Relaxed structures: TiSi2

In TiSi2, one Ti atom in 9 was replaced by Ca, Ni or As. All runs used one cell of 27 atoms, in which the atoms and the lattice relaxed.

Ca substituting for Ti in TiSi2 (P3212), 1 in 9, relaxed in r2SCAN:
27
Lattice="2.4081 -4.1311 -6.6642 -4.7616 0 -6.6445 2.4081 4.1311 -6.6642" pbc="T T T"
Ti -1.158 2.074 -15.568
Si -1.118 -0.675 -15.526
Si 1.211 0.699 -15.501
Si 0.036 -1.217 -13.315
Ti 2.427 -0.011 -13.31
Si 0.036 1.229 -13.315
Ti -1.163 -2.091 -11.092
Si 1.191 -0.675 -11.105
Si -1.138 0.699 -11.13
Si 3.626 0.681 -11.093
Ti 1.231 2.074 -11.063
Si -1.289 3.466 -10.953
Si -1.046 -0.665 -9.014
Si -3.684 0.66 -9.029
Si 1.209 0.681 -8.893
Ti -1.173 2.04 -8.874
Ti 1.227 -2.04 -8.843
Si 1.208 3.428 -8.842
Ca -2.372 0.015 -6.651
Ti 2.408 -0.011 -6.676
Si 0.142 1.402 -6.706
Si 2.324 2.723 -6.701
Si 2.284 -2.729 -6.615
Si 0.102 -1.409 -6.621
Si 1.219 -0.703 -4.479
Ti 1.2 2.091 -4.479
Si -1.059 0.66 -4.273

Ca substituting for Ti in TiSi2 (P3212), 1 in 9, relaxed in PBEsol:
27
Lattice="2.3866 -4.1088 -6.637 -4.7286 0 -6.6209 2.3866 4.1088 -6.637" pbc="T T T"
Si -1.124 -0.675 -15.468
Ti -1.157 2.061 -15.506
Si 1.203 0.698 -15.445
Si 0.03 -1.231 -13.263
Ti 2.405 -0.009 -13.257
Si 0.03 1.235 -13.263
Ti -1.158 -2.078 -11.052
Si 1.184 -0.675 -11.059
Si -1.143 0.698 -11.082
Si 3.593 0.678 -11.052
Ti 1.217 2.061 -11.02
Si -1.252 3.439 -10.923
Si -1.075 -0.67 -8.967
Si -3.632 0.669 -8.971
Si 1.196 0.678 -8.854
Ti 1.211 -2.031 -8.814
Ti -1.169 2.031 -8.838
Si 1.198 3.415 -8.812
Si 0.114 1.399 -6.663
Si 2.315 2.702 -6.664
Si 2.288 -2.71 -6.606
Si 0.087 -1.407 -6.605
Ca -2.357 0.007 -6.626
Ti 2.383 -0.009 -6.649
Si 1.204 -0.694 -4.457
Ti 1.19 2.078 -4.455
Si -1.082 0.669 -4.281

Ca substituting for Ti in TiSi2 (P3212), 1 in 9, relaxed in r2SCAN+rVV10:
27
Lattice="2.4022 -4.1228 -6.6548 -4.75 0 -6.6352 2.4022 4.1228 -6.6548" pbc="T T T"
Si -1.116 -0.673 -15.505
Si 1.209 0.697 -15.48
Ti -1.154 2.07 -15.546
Si 0.036 -1.218 -13.297
Ti 2.422 -0.011 -13.291
Si 0.036 1.23 -13.297
Ti -1.159 -2.086 -11.077
Si 1.188 -0.673 -11.088
Si -1.136 0.697 -11.114
Si 3.617 0.68 -11.078
Ti 1.227 2.07 -11.047
Si -1.279 3.457 -10.941
Si -1.05 -0.666 -8.998
Si -3.67 0.66 -9.013
Si 1.205 0.68 -8.88
Ti -1.171 2.037 -8.861
Ti 1.223 -2.037 -8.831
Si 1.206 3.422 -8.83
Ti 2.401 -0.011 -6.667
Si 0.138 1.4 -6.695
Si 2.322 2.715 -6.69
Si 2.283 -2.723 -6.608
Si 0.098 -1.407 -6.613
Ca -2.366 0.015 -6.642
Si 1.214 -0.701 -4.473
Ti 1.197 2.086 -4.472
Si -1.062 0.66 -4.271

Ca substituting for Ti in TiSi2 (P3212), 1 in 9, relaxed in HSE06:
27
Lattice="2.4028 -4.1233 -6.6397 -4.7449 0 -6.6179 2.4028 4.1233 -6.6397" pbc="T T T"
Si -1.113 -0.675 -15.465
Ti -1.148 2.071 -15.516
Si 1.215 0.7 -15.439
Si 0.041 -1.222 -13.265
Ti 2.429 -0.014 -13.262
Si 0.041 1.233 -13.265
Si 1.194 -0.675 -11.065
Si -1.134 0.7 -11.091
Si 3.617 0.68 -11.052
Ti -1.157 -2.086 -11.047
Ti 1.229 2.071 -11.014
Si -1.275 3.458 -10.913
Si -1.047 -0.666 -8.977
Si -3.661 0.663 -8.997
Si 1.209 0.68 -8.86
Ti 1.225 -2.037 -8.802
Ti -1.165 2.037 -8.843
Si 1.206 3.419 -8.806
Ti 2.396 -0.014 -6.65
Si 0.134 1.407 -6.683
Si 2.335 2.707 -6.676
Si 2.289 -2.717 -6.589
Si 0.088 -1.416 -6.596
Ca -2.362 0.017 -6.625
Si 1.218 -0.704 -4.466
Ti 1.198 2.087 -4.47
Si -1.064 0.663 -4.254

Ni substituting for Ti in TiSi2 (P3212), 1 in 9, relaxed in r2SCAN:
27
Lattice="2.3325 -4.0771 -6.5203 -4.6581 0 -6.5178 2.3325 4.0771 -6.5203" pbc="T T T"
Si -1.117 -0.679 -15.225
Si 1.127 0.682 -15.208
Ti -1.173 2.026 -15.234
Si 0.005 -1.268 -13.039
Ti -2.323 -0.005 -13.039
Ti 2.332 -0.005 -13.039
Si 0.005 1.272 -13.039
Ti -1.181 -2.026 -10.857
Si 1.127 -0.679 -10.853
Si 3.546 0.642 -10.866
Si -1.118 0.682 -10.869
Si -1.195 3.45 -10.895
Ti 1.182 2.026 -10.844
Ti 1.159 -2.041 -8.668
Si -1.129 -0.627 -8.663
Si -3.531 0.64 -8.679
Si 1.121 0.642 -8.694
Ti -1.143 2.051 -8.7
Si 1.224 3.427 -8.689
Si 2.32 -2.727 -6.516
Si 0.009 -1.36 -6.509
Ni -2.328 0.012 -6.519
Si 0.015 1.351 -6.524
Si 2.326 2.718 -6.531
Si 1.11 -0.65 -4.351
Si -1.125 0.64 -4.358
Ti 1.176 2.037 -4.371

Ni substituting for Ti in TiSi2 (P3212), 1 in 9, relaxed in PBEsol:
27
Lattice="2.3215 -4.057 -6.5066 -4.6409 0 -6.5058 2.3215 4.057 -6.5066" pbc="T T T"
Si -1.123 -0.68 -15.196
Si 1.127 0.682 -15.178
Ti -1.172 2.018 -15.201
Si 0.001 -1.276 -13.013
Ti -2.315 -0.004 -13.014
Ti 2.318 -0.004 -13.011
Si 0.001 1.281 -13.013
Si -1.19 3.426 -10.869
Ti -1.178 -2.02 -10.837
Si 1.125 -0.68 -10.829
Si 3.521 0.646 -10.842
Si -1.124 0.682 -10.847
Ti 1.175 2.018 -10.825
Si -3.517 0.643 -8.665
Si 1.123 0.646 -8.677
Ti -1.141 2.037 -8.682
Si 1.207 3.404 -8.672
Ti 1.153 -2.03 -8.65
Si -1.129 -0.631 -8.65
Si 2.308 -2.708 -6.502
Si 0.011 -1.357 -6.496
Ni -2.32 0.011 -6.506
Si 0.014 1.349 -6.511
Si 2.312 2.7 -6.516
Ti 1.169 2.027 -4.363
Si 1.115 -0.653 -4.34
Si -1.123 0.643 -4.347

Ni substituting for Ti in TiSi2 (P3212), 1 in 9, relaxed in r2SCAN+rVV10:
27
Lattice="2.3277 -4.0687 -6.5124 -4.6494 0 -6.5103 2.3277 4.0687 -6.5124" pbc="T T T"
Si -1.117 -0.679 -15.207
Si 1.125 0.681 -15.19
Ti -1.171 2.022 -15.215
Si 0.004 -1.268 -13.023
Ti -2.319 -0.005 -13.023
Ti 2.327 -0.005 -13.024
Si 0.004 1.273 -13.023
Si 3.538 0.642 -10.853
Si -1.117 0.681 -10.857
Si -1.191 3.442 -10.881
Ti -1.179 -2.023 -10.845
Si 1.125 -0.679 -10.84
Ti 1.179 2.022 -10.832
Ti 1.156 -2.036 -8.658
Si -1.128 -0.627 -8.653
Si -3.523 0.64 -8.67
Si 1.12 0.642 -8.683
Ti -1.141 2.046 -8.69
Si 1.221 3.419 -8.679
Si 2.316 -2.721 -6.508
Si 0.008 -1.356 -6.501
Ni -2.324 0.013 -6.511
Si 0.014 1.347 -6.516
Si 2.322 2.712 -6.523
Si -1.124 0.64 -4.352
Ti 1.173 2.032 -4.366
Si 1.109 -0.649 -4.346

Ni substituting for Ti in TiSi2 (P3212), 1 in 9, relaxed in HSE06:
27
Lattice="2.3334 -4.0717 -6.4987 -4.6517 0 -6.4933 2.3334 4.0717 -6.4987" pbc="T T T"
Si -1.111 -0.678 -15.172
Si 1.134 0.682 -15.155
Ti -1.164 2.026 -15.185
Si 0.01 -1.263 -12.994
Ti -2.315 -0.007 -12.991
Ti 2.335 -0.007 -12.997
Si 0.01 1.266 -12.994
Si -1.194 3.445 -10.858
Ti -1.174 -2.026 -10.82
Si 1.131 -0.678 -10.815
Si 3.542 0.643 -10.831
Si -1.114 0.682 -10.832
Ti 1.184 2.026 -10.802
Si 1.13 0.643 -8.663
Ti -1.139 2.046 -8.669
Si 1.223 3.422 -8.659
Ti 1.161 -2.036 -8.637
Si -1.12 -0.626 -8.631
Si -3.528 0.641 -8.648
Si 2.317 -2.717 -6.494
Si 0.014 -1.367 -6.485
Ni -2.323 0.013 -6.495
Si 0.022 1.355 -6.502
Si 2.324 2.704 -6.511
Ti 1.177 2.036 -4.359
Si 1.115 -0.65 -4.337
Si -1.118 0.641 -4.342

As substituting for Ti in TiSi2 (P3212), 1 in 9, relaxed in r2SCAN:
27
Lattice="2.364 -4.159 -6.6035 -4.6575 0 -6.5785 2.364 4.159 -6.6035" pbc="T T T"
Ti -1.156 2.02 -15.456
Si -1.106 -0.683 -15.402
Si 1.156 0.648 -15.377
Si 0.04 -1.012 -13.189
Ti 2.413 -0.042 -13.182
Si 0.04 1.447 -13.189
Si -2.253 2.694 -13.166
Ti -1.085 -2.136 -11.037
Si 1.185 -0.683 -10.976
Si -1.077 0.648 -11.002
Si 3.625 0.617 -11
Ti 1.235 2.02 -10.923
Si -1.102 3.395 -10.901
Si -1.182 -0.764 -8.874
Si -3.546 0.542 -8.894
Ti 1.186 -2.122 -8.79
Si 1.111 0.617 -8.8
Ti -1.2 2.023 -8.738
Si 1.235 3.406 -8.716
Si 2.172 -2.707 -6.552
Si -0.032 -1.465 -6.609
Ti 2.323 -0.042 -6.618
As -2.324 0.718 -6.586
Si 0.2 1.452 -6.645
Si 1.138 -0.753 -4.481
Ti 1.187 2.037 -4.407
Si -1.103 0.542 -4.277

As substituting for Ti in TiSi2 (P3212), 1 in 9, relaxed in PBEsol:
27
Lattice="2.3368 -4.1252 -6.5817 -4.6573 0 -6.5758 2.3368 4.1252 -6.5817" pbc="T T T"
Si -1.149 -0.698 -15.369
Ti -1.195 2.004 -15.415
Si 1.119 0.646 -15.343
Si 0.003 -1.031 -13.159
Si 0.003 1.434 -13.159
Si -2.289 2.708 -13.152
Ti 2.363 -0.027 -13.148
Ti -1.111 -2.126 -11.013
Si -1.112 0.646 -10.974
Si 3.57 0.618 -10.964
Si 1.156 -0.698 -10.948
Ti 1.202 2.004 -10.902
Si -1.125 3.367 -10.883
Si -1.205 -0.758 -8.853
Si -3.57 0.562 -8.875
Ti 1.15 -2.1 -8.758
Si 1.094 0.618 -8.778
Ti -1.219 2 -8.722
Si 1.18 3.372 -8.71
Si -0.041 -1.418 -6.584
Ti 2.302 -0.027 -6.594
As -2.333 0.623 -6.577
Si 0.163 1.443 -6.617
Si 2.164 -2.682 -6.542
Si 1.147 -0.753 -4.449
Ti 1.178 2.025 -4.401
Si -1.096 0.562 -4.279

As substituting for Ti in TiSi2 (P3212), 1 in 9, relaxed in r2SCAN+rVV10:
27
Lattice="2.3572 -4.1497 -6.5937 -4.6517 0 -6.5714 2.3572 4.1497 -6.5937" pbc="T T T"
Si -1.11 -0.684 -15.382
Si 1.149 0.646 -15.357
Ti -1.161 2.015 -15.434
Si 0.034 -1.012 -13.172
Ti 2.403 -0.039 -13.164
Si 0.034 1.445 -13.172
Si -2.254 2.694 -13.15
Ti -1.087 -2.132 -11.023
Si 1.179 -0.684 -10.961
Si -1.081 0.646 -10.986
Si 3.614 0.615 -10.984
Ti 1.23 2.015 -10.909
Si -1.103 3.386 -10.889
Si -1.186 -0.763 -8.861
Si -3.544 0.544 -8.881
Ti 1.179 -2.117 -8.777
Si 1.106 0.615 -8.788
Ti -1.202 2.018 -8.727
Si 1.225 3.397 -8.706
Si -0.034 -1.455 -6.599
Ti 2.317 -0.039 -6.608
As -2.323 0.708 -6.578
Si 0.195 1.448 -6.634
Si 2.168 -2.702 -6.544
Si 1.138 -0.752 -4.472
Ti 1.184 2.033 -4.401
Si -1.101 0.544 -4.274

As substituting for Ti in TiSi2 (P3212), 1 in 9, relaxed in HSE06:
27
Lattice="2.362 -4.1447 -6.5816 -4.6471 0 -6.5543 2.362 4.1447 -6.5816" pbc="T T T"
Ti -1.153 2.016 -15.406
Si -1.097 -0.685 -15.347
Si 1.16 0.648 -15.326
Si 0.044 -1.025 -13.144
Ti 2.412 -0.043 -13.14
Si 0.044 1.443 -13.144
Si -2.245 2.699 -13.125
Ti -1.08 -2.13 -10.999
Si -1.072 0.648 -10.962
Si 3.615 0.619 -10.965
Si 1.184 -0.685 -10.941
Ti 1.241 2.016 -10.882
Si -1.091 3.385 -10.861
Si -3.543 0.552 -8.859
Ti 1.184 -2.11 -8.754
Si -1.183 -0.76 -8.845
Si 1.119 0.619 -8.769
Ti -1.195 2.015 -8.707
Si 1.222 3.394 -8.69
Si -0.029 -1.446 -6.581
Ti 2.323 -0.043 -6.594
As -2.318 0.679 -6.562
Si 0.192 1.439 -6.617
Si 2.181 -2.706 -6.535
Si 1.151 -0.751 -4.462
Ti 1.188 2.035 -4.398
Si -1.093 0.552 -4.266
